Relaxed structures from a DFT study of randomly placed Mo vacancies in Mo2N (I41/amd); 6.2 per 100 lattice sites, or 9% of the Mo sites

They can include metastable forms, forms that only their symmetry keeps from distorting, and reference structures, such as a clean host or a free molecule. Many lattices were held, and may come from another functional. Learned potentials proposed many of the starting structures, and made any amorphous part.

A periodic cell (116 Mo and 64 N atoms), relaxed in PBEsol with the lattice free:
180
Lattice="-6.2793 -10.4696 -3.9672 10.4528 -6.2814 -3.9479 2.1034 -6.276 11.8679" pbc="T T T"
Mo 2.094 -14.666 -6.082
Mo 4.193 -16.754 -5.963
N 4.2 -14.648 -5.896
Mo 4.17 -12.577 -5.784
N 2.058 -14.67 -3.978
Mo -2.107 -12.576 -3.98
Mo 2.109 -12.562 -4.05
N -2.069 -10.476 -4.026
N 2.072 -10.466 -3.993
N 6.273 -10.459 -3.984
N 6.266 -14.681 -3.901
Mo 6.28 -12.564 -3.853
Mo -4.177 -10.518 -3.897
Mo 4.174 -14.648 -3.794
Mo 4.195 -10.514 -3.814
Mo -0.044 -14.651 -3.712
Mo -0.028 -10.576 -3.744
Mo 8.348 -10.538 -3.743
N -2.094 -8.357 -2.183
Mo 4.179 -4.167 -2.165
Mo -4.203 -12.553 -2.076
Mo -4.112 -8.359 -2.062
N 2.065 -8.37 -2.089
N 6.249 -8.386 -2.105
Mo 8.263 -8.405 -2.086
N 2.102 -16.763 -2.033
Mo 4.212 -16.744 -2.043
N 6.305 -16.714 -1.981
Mo -0.02 -12.58 -2.021
N 2.068 -12.561 -1.959
Mo 4.192 -12.562 -2.03
Mo 8.373 -12.57 -1.975
Mo -2.168 -10.448 -2.003
Mo -0.074 -8.364 -2.033
Mo 4.237 -8.402 -2.001
Mo 6.259 -6.279 -1.968
N 2.088 -4.202 -2.013
Mo 2.124 -14.673 -1.876
N -2.122 -12.59 -1.892
Mo 2.139 -10.453 -1.897
Mo 6.245 -10.535 -1.947
Mo -2.082 -6.276 -1.922
Mo 6.323 -14.568 -1.803
Mo 2.058 -6.294 -1.821
N 6.271 -4.184 -1.841
N 6.269 -12.543 -1.721
Mo 4.222 -18.854 -0.114
Mo 4.105 -14.631 -0.068
Mo -4.138 -10.487 -0.136
Mo 4.073 -10.502 -0.112
Mo -0.035 -6.272 -0.085
Mo 4.149 -6.3 -0.082
Mo 8.387 -6.3 -0.129
N 4.173 -4.225 -0.101
N 4.178 -16.756 0.02
Mo 2.059 -16.654 0.034
N -4.171 -12.581 0.007
N 4.134 -12.558 0.005
N -0.052 -12.511 -0.002
N 8.41 -12.547 0.035
Mo 8.456 -10.486 0.033
N -0.007 -8.383 0.012
Mo 2.06 -8.42 -0.01
Mo 6.275 -8.359 0.031
N 8.397 -8.383 -0.044
Mo -2.084 -8.316 -0.049
N -0.007 -4.146 -0.039
Mo 0.045 -2.017 -0.037
Mo 6.337 -16.778 0.109
Mo 2.006 -12.585 0.126
N 4.166 -8.402 0.082
Mo 2.093 -4.097 0.117
Mo -2.066 -12.496 0.165
Mo 10.492 -8.355 0.185
Mo 2.002 -14.651 1.776
N -0.003 -10.452 1.836
Mo 6.284 -18.892 1.912
N 4.143 -18.85 1.944
N -0.042 -14.655 1.892
Mo 6.274 -14.701 1.871
Mo 6.273 -6.32 1.91
Mo -0.064 -16.737 2.02
Mo -2.112 -14.66 1.951
N 4.135 -14.678 2.015
N 8.298 -14.527 2.024
Mo -0.018 -12.554 2
Mo 2.016 -10.464 1.967
N 4.172 -10.471 1.955
Mo 10.509 -10.475 1.976
Mo -2.048 -10.433 2.024
Mo 6.301 -10.442 1.961
Mo 8.339 -8.427 2.028
N 0.057 -6.271 1.959
N 4.13 -6.286 1.979
Mo 4.172 -4.223 1.983
N -0.024 -2.11 2.05
Mo 4.252 -16.766 2.083
Mo -4.197 -12.586 2.068
Mo 4.202 -12.585 2.067
Mo 8.375 -12.46 2.053
Mo -0.004 -8.37 2.057
Mo 4.204 -8.364 2.147
Mo -0.056 -4.208 2.055
N 8.384 -10.429 2.174
N 2.109 -18.833 3.823
Mo 6.264 -16.738 3.824
Mo 2.102 -12.58 3.831
Mo 6.23 -12.546 3.811
Mo 6.195 -8.401 3.84
Mo 6.272 -21.026 3.865
Mo 2.091 -16.789 3.943
N 2.104 -14.685 3.852
Mo -4.163 -14.601 3.95
Mo 10.49 -12.584 3.909
Mo -2.098 -12.533 3.881
Mo -0.06 -10.576 3.93
Mo 2.095 -8.343 3.877
Mo 4.194 -18.834 3.986
N 6.303 -18.837 4.002
Mo -0.008 -14.684 4.009
N 6.286 -14.645 3.972
Mo 8.39 -14.599 4.032
N 2.01 -10.483 4.026
Mo 4.177 -10.477 4.02
N 6.278 -10.489 3.995
N 10.452 -10.474 3.999
Mo -2.003 -8.362 4.004
Mo 4.132 -6.351 4.01
Mo 0.119 -6.305 3.962
N 2.127 -6.274 3.957
N 6.283 -6.311 3.961
N -2.09 -14.657 4.052
Mo 4.197 -14.64 4.112
N -2.078 -10.459 4.156
Mo 0.013 -16.805 5.781
Mo 4.227 -16.756 5.777
Mo 8.388 -16.74 5.784
Mo 8.373 -12.618 5.768
Mo 4.174 -12.534 5.842
N 2.107 -4.181 5.812
Mo 2.118 -18.841 5.927
N -2.056 -16.774 5.908
N 6.319 -16.744 5.94
Mo 2.155 -14.655 5.938
Mo 10.458 -14.621 5.87
Mo -0.038 -12.672 5.867
N -2.089 -12.601 5.905
N 6.281 -12.551 5.904
N 2.055 -12.533 5.919
N 10.448 -12.546 5.949
Mo 4.2 -8.371 5.861
N 6.369 -8.378 5.896
N 2.084 -8.346 5.945
N 2.128 -16.736 6.034
Mo 10.526 -10.451 6.037
Mo 6.258 -10.434 6.04
Mo 2.148 -6.268 6.019
Mo -2.057 -14.69 6.109
Mo 6.255 -14.644 6.07
Mo 2.161 -10.394 6.072
Mo 4.211 -14.656 7.707
N -0.018 -8.35 7.69
Mo 4.209 -10.471 7.76
Mo 4.221 -6.28 7.796
N 4.185 -12.573 7.937
N 8.372 -12.567 7.857
Mo -2.057 -12.456 7.946
N 0.008 -12.485 7.916
Mo 0.091 -10.387 7.945
Mo 8.383 -10.432 7.93
N 4.162 -8.361 7.944
Mo 6.309 -8.34 7.929
Mo 2.07 -12.501 8.009
Mo 6.308 -12.51 7.99
Mo 10.45 -12.531 7.972
Mo 2.04 -8.349 7.986
Mo 2.099 -10.464 9.74
N 0.011 -10.416 10.014
Mo 4.247 -8.378 10.038
N 2.105 -6.284 11.688

A periodic cell (116 Mo and 64 N atoms), relaxed in PBEsol with the lattice free:
180
Lattice="-8.3456 4.1849 -7.9354 8.3566 4.1869 -7.9466 0.0036 -12.5589 -7.942" pbc="T T T"
N 0.019 -2.076 -21.849
Mo 0.02 -4.186 -21.718
Mo -2.064 -4.173 -19.864
Mo 2.101 -4.157 -19.883
Mo 0.02 -2.078 -19.784
Mo -4.162 -6.261 -19.65
Mo 0.025 -6.263 -19.716
N -2.045 -2.09 -19.701
N 2.096 -2.085 -19.726
Mo 0.006 2.11 -19.695
Mo 0.02 -4.239 -18.031
Mo 4.186 -4.247 -17.97
Mo 0.017 4.177 -17.985
Mo -4.147 -4.202 -17.935
N 2.101 -0.005 -17.859
Mo 0.076 0.059 -17.885
Mo -2.073 -6.264 -17.849
Mo 2.136 -6.263 -17.762
N 2.095 -4.154 -17.843
N -2.065 -4.138 -17.819
N -2.051 -0.022 -17.844
Mo -4.181 -6.26 -16.055
Mo 4.207 -6.269 -15.999
N 0.006 -4.191 -15.964
N -8.334 -8.35 -15.85
N -4.17 -8.378 -15.86
Mo -6.235 -8.33 -15.857
Mo -0.025 -6.288 -15.896
N -4.185 -4.132 -15.876
N 4.208 -4.138 -15.881
N 0.02 -0.089 -15.887
N 0.047 4.128 -15.931
Mo -2.048 4.186 -15.879
Mo 0.027 6.252 -15.914
Mo 2.09 -8.383 -15.849
Mo -2.114 -8.297 -15.791
Mo -2.105 -4.123 -15.758
Mo 2.116 -4.139 -15.777
Mo 0.028 -2.103 -15.799
Mo 4.22 -2.041 -15.767
Mo -2.084 0.031 -15.814
Mo 2.108 4.195 -15.827
Mo -2.012 2.043 -14.217
Mo 2.105 -6.248 -14.06
Mo -2.068 -2.096 -14.088
Mo -6.28 -2.034 -14.147
Mo -2.077 6.228 -14.062
N -4.196 -6.273 -14.005
Mo -2.125 -6.248 -13.98
Mo 2.107 -2.172 -13.969
Mo 6.273 -2.13 -13.985
Mo 4.188 -0.039 -13.986
N 0.022 2.067 -13.992
N 4.154 2.059 -14.027
Mo 2.184 6.239 -14.049
Mo -6.265 -6.317 -13.875
N 4.194 -6.261 -13.939
Mo 6.305 -6.306 -13.883
Mo 0.043 -4.188 -13.864
N -4.18 -2.09 -13.892
Mo -4.212 -0.037 -13.885
Mo 0.069 -0.002 -13.886
N -4.153 2.092 -13.857
Mo 2.073 2.133 -13.863
Mo 0.022 4.152 -13.906
Mo -4.178 -8.384 -13.823
Mo 4.174 -8.362 -13.805
Mo -0.009 -8.326 -13.832
N 0.01 -6.261 -13.79
Mo 4.203 -4.165 -13.753
Mo -4.188 -4.137 -13.829
N 0.016 6.257 -13.836
N 0.019 -2.088 -13.736
N 4.175 -2.074 -13.683
Mo 2.103 -8.374 -12.108
Mo -6.278 -0.01 -12.079
Mo 6.279 0.007 -12.08
N -2.08 2.082 -12.12
Mo 2.139 4.174 -12.099
Mo -2.106 -8.32 -11.994
N 2.085 -6.29 -11.957
Mo -2.101 -4.184 -11.999
Mo 2.107 -4.192 -12.008
N -6.272 -2.102 -12.039
N -2.062 -2.079 -11.991
Mo 2.093 -0.006 -11.954
Mo 4.193 2.194 -11.958
Mo -2.118 4.166 -11.999
N -2.087 6.259 -11.987
Mo -4.195 -6.258 -11.925
N -2.1 -6.263 -11.871
Mo 4.241 -6.252 -11.858
Mo -6.239 -4.2 -11.946
Mo 6.274 -4.212 -11.946
N 2.112 -2.089 -11.866
N 6.264 -2.08 -11.87
Mo -2.077 0.001 -11.911
N -6.234 2.103 -11.878
Mo 0.026 2.087 -11.864
N 2.09 6.259 -11.938
N -2.072 -10.484 -11.79
Mo -0.006 -10.489 -11.847
Mo -4.172 -2.082 -11.775
Mo -4.153 2.063 -11.766
N 2.134 2.085 -11.786
N 6.26 2.098 -11.828
Mo -0.034 -6.233 -11.671
Mo 0.011 -2.069 -11.673
Mo 4.21 -2.188 -11.607
N 2.089 -8.349 -10.024
Mo -4.177 -4.16 -10.04
N -2.107 -4.157 -9.958
Mo 4.228 -4.172 -10.046
Mo -0.1 -4.134 -9.957
N -6.25 -0.003 -9.98
N 6.268 0.014 -9.989
Mo -1.985 2.044 -10.038
N 2.105 4.133 -10.001
N -6.259 4.184 -10.017
Mo -4.179 4.17 -9.978
Mo 0.034 4.155 -10.023
Mo 4.176 4.157 -10.027
N 6.265 4.167 -10
N -2.096 -8.366 -9.948
Mo -0.03 -8.381 -9.893
N 2.101 -4.181 -9.929
Mo -6.171 -2.142 -9.937
Mo -2.14 -2.052 -9.902
Mo -4.158 0.013 -9.945
Mo -0.017 -0.006 -9.937
N -2.075 4.122 -9.92
Mo 2.097 -10.436 -9.816
Mo 1.973 -6.251 -9.842
Mo 6.341 -2.084 -9.773
Mo 2.035 -1.984 -9.794
N -2.107 0.029 -9.786
N 2.097 -0.015 -9.779
Mo -6.275 2.087 -9.779
Mo 6.333 2.064 -9.754
Mo -2.106 -10.45 -9.73
Mo 2.039 1.95 -9.718
N -4.183 -4.269 -8.053
Mo -4.234 -2.175 -8.124
N 4.169 0.004 -8.129
Mo 0.027 2.001 -8.058
Mo 0.017 -10.436 -7.991
N 4.17 -4.15 -7.984
Mo 0.013 -2.058 -8.036
Mo 4.225 -1.973 -7.993
N -4.174 -0.138 -7.957
Mo 4.217 1.96 -7.958
N -0.029 4.145 -7.958
Mo -2.024 -8.321 -7.875
Mo 2.043 -8.338 -7.94
Mo 0.023 -6.262 -7.919
N -0.077 -4.168 -7.942
Mo 2.085 -4.119 -7.865
N -0.051 -0.015 -7.924
N 4.175 4.171 -7.936
Mo 6.272 4.165 -7.906
N 0.004 -8.353 -7.776
N -4.142 2.088 -6.117
Mo -2.11 -2.158 -5.952
Mo 2.084 -2.153 -6.041
N -0.027 -2.081 -5.956
Mo -4.166 0.012 -5.961
Mo 4.152 -0.009 -6.007
N -0.04 2.11 -5.985
Mo 2.071 2.131 -6.05
N -0.007 -6.303 -5.885
Mo -0.02 -4.207 -5.876
Mo -0.013 0.003 -5.893
N 4.175 2.09 -5.874
Mo -2.127 2.225 -5.9
Mo -2.064 -0.014 -4.171
Mo 2.023 0.008 -4.193
Mo -4.159 2.092 -3.969
N 2.099 2.085 -3.959
Mo 0.024 -2.111 -3.857
Mo -0.008 -0.035 -2.06

A periodic cell (116 Mo and 64 N atoms), relaxed in PBEsol with the lattice free:
180
Lattice="-8.3733 8.3644 0.0205 2.1159 2.0853 -11.9192 -10.4639 -10.4623 -3.9588" pbc="T T T"
N -8.354 -8.384 -15.81
Mo -10.452 1.918 -14.141
Mo -14.588 1.984 -14.067
Mo -10.43 -6.214 -14.038
Mo -12.398 -4.156 -14.013
Mo -14.632 -2.055 -13.957
N -8.321 -6.266 -13.88
Mo -8.398 -0.078 -13.911
Mo -12.593 -0.04 -13.865
N -8.376 2.049 -13.867
N -12.513 2.059 -13.854
Mo -8.397 -4.13 -13.788
N -12.529 -2.158 -13.811
N -8.344 -2.098 -13.8
Mo -16.667 0.001 -13.717
Mo -10.411 -4.139 -12.114
N -6.279 -2.116 -12.052
N -10.464 2.066 -12.086
N -6.25 -6.202 -12.011
Mo -14.643 -0.015 -12.005
Mo -2.062 0.017 -11.978
Mo 0.019 2.078 -11.964
Mo -6.323 4.188 -12.003
Mo -2.024 4.327 -11.966
Mo -6.324 8.331 -12.008
N -10.477 -6.248 -11.942
Mo -6.349 -4.135 -11.86
N -14.641 -2.084 -11.862
N -10.471 -2.09 -11.9
Mo -4.187 -2.114 -11.934
Mo -6.256 -0.076 -11.924
Mo -10.488 -0.026 -11.905
N -6.272 2.064 -11.943
N -2.087 2.152 -11.905
Mo -10.396 4.142 -11.907
Mo -8.371 6.273 -11.884
Mo -8.348 -6.28 -11.778
Mo -8.38 -2.075 -11.813
N -2.114 -2.108 -11.805
Mo -12.546 -2.012 -11.798
Mo -12.546 2.077 -11.774
Mo -8.361 2.104 -11.786
Mo -4.169 2.151 -11.754
N -6.251 6.263 -11.819
Mo -4.17 -4.188 -10.074
Mo -4.17 -0.004 -10.1
Mo 0.015 -0.005 -10.084
Mo -8.38 4.17 -10.05
N -10.486 -4.164 -10.001
Mo -8.365 -4.172 -10.003
Mo -16.725 -0.02 -9.987
Mo -12.551 0.022 -10.043
Mo -8.358 0.003 -10.004
Mo -10.341 2.095 -9.998
Mo -4.164 4.165 -10.02
Mo -6.346 -6.282 -9.904
Mo -12.576 -4.182 -9.886
Mo -6.269 -2.102 -9.937
N -14.627 -0.005 -9.895
N -2.08 -0.015 -9.875
N -6.261 4.214 -9.899
N -2.068 4.217 -9.885
N -6.259 8.357 -9.906
Mo -10.469 -6.269 -9.839
N -6.247 -4.197 -9.782
Mo -14.645 -2.136 -9.78
Mo -10.466 -2.064 -9.788
N -6.258 -0.006 -9.834
N -10.453 0.051 -9.813
Mo -6.271 2.084 -9.844
Mo -2.097 2.09 -9.825
N -10.466 4.153 -9.815
Mo -6.367 6.279 -9.773
Mo -10.452 6.26 -9.703
Mo -8.405 -6.271 -8.118
Mo -8.348 -2.106 -8.066
Mo -4.169 2.117 -8.14
Mo -12.514 -6.253 -7.961
Mo -14.597 -4.212 -8.008
Mo -16.729 -2.1 -7.995
Mo -4.146 -2.114 -7.959
N -12.533 0.044 -7.969
N -4.197 0.003 -7.989
N -0.009 0.008 -8.009
Mo -8.297 2.1 -8.003
Mo 0.023 2.1 -8.014
N -12.532 4.116 -7.964
N -8.398 4.174 -7.964
Mo -8.372 6.282 -7.994
Mo -10.53 -4.18 -7.919
N -8.354 -4.195 -7.905
Mo -12.549 -2.084 -7.932
N -16.717 0.002 -7.893
N -8.385 0.003 -7.896
N -4.19 4.191 -7.917
Mo -10.469 -8.301 -7.815
Mo -14.609 -0.009 -7.795
Mo -2.104 -0.023 -7.755
Mo -6.258 4.121 -7.796
Mo -2.125 4.113 -7.793
Mo -6.244 8.417 -7.801
N -12.59 -4.178 -7.749
Mo -6.222 -4.166 -7.702
Mo -10.487 -0.083 -7.738
Mo -6.27 0.011 -7.735
Mo -10.482 4.3 -7.713
N -8.321 -6.291 -6.06
Mo -10.48 -2.029 -6.113
N -4.171 6.281 -6.128
N -12.497 -6.291 -5.971
Mo -10.448 -6.342 -6.045
N -12.519 -2.098 -5.962
N -8.353 -2.112 -5.98
Mo -6.272 -2.106 -6.015
Mo -6.266 2.071 -5.971
N -4.177 2.111 -6.048
Mo -2.11 2.119 -6.016
Mo -10.44 6.22 -6.023
Mo -6.21 6.271 -5.971
N -16.784 -2.119 -5.924
N -4.14 -2.108 -5.886
Mo -4.234 0.003 -5.878
Mo -12.592 0.059 -5.915
N -12.481 2.087 -5.91
N -8.403 2.097 -5.914
N 0.003 2.073 -5.928
Mo -12.61 4.081 -5.919
Mo -8.245 4.15 -5.873
N -8.324 6.255 -5.901
Mo -8.247 8.35 -5.905
Mo -8.43 -8.403 -5.82
Mo -8.345 -4.202 -5.78
Mo -8.335 0.006 -5.788
Mo -14.634 2.072 -5.844
Mo -4.172 4.234 -5.832
N -14.598 -6.238 -4.188
Mo -10.46 -8.363 -4.052
N -14.656 -2.187 -4.064
N -10.456 -2.171 -4.059
Mo -8.259 -6.355 -4.004
Mo -12.528 -6.273 -3.989
N -10.392 -6.261 -3.964
Mo -6.21 -4.222 -4.006
Mo -12.614 -2.174 -4.016
N -6.242 -2.123 -3.95
Mo -14.631 -0.09 -3.969
Mo -10.462 0.007 -4.02
Mo -6.256 -0.006 -3.982
Mo -4.149 2.055 -3.957
N -2.076 2.098 -3.954
N -10.433 6.22 -3.963
Mo -14.742 -4.284 -3.935
Mo -16.72 -2.169 -3.883
Mo -8.359 -2.043 -3.897
Mo -12.604 2.002 -3.899
Mo -8.467 2.024 -3.881
N -10.5 2.058 -3.92
N -6.268 2.091 -3.901
Mo -6.312 4.181 -3.93
Mo -8.426 6.253 -3.854
N -6.22 6.281 -3.894
Mo -10.316 -4.205 -3.835
Mo -4.112 -2.108 -3.829
N -14.628 2.053 -3.716
N -2.109 -0.014 -2.167
Mo -8.381 -0.01 -2.12
Mo -4.113 -0.019 -2.061
N -10.468 4.155 -2.087
N -6.228 -4.122 -2.001
Mo -0.071 0.029 -1.996
Mo -4.14 -4.115 -1.949
Mo -6.202 -2.061 -1.888
N -6.284 0.092 -1.903
Mo -10.485 2.087 -1.881
Mo -2.032 2.097 -1.916
Mo -6.384 2.242 -1.866
Mo -8.449 4.17 -1.912
Mo -10.481 6.253 -1.947
N -6.294 4.21 -1.788
Mo -6.384 6.17 -1.847
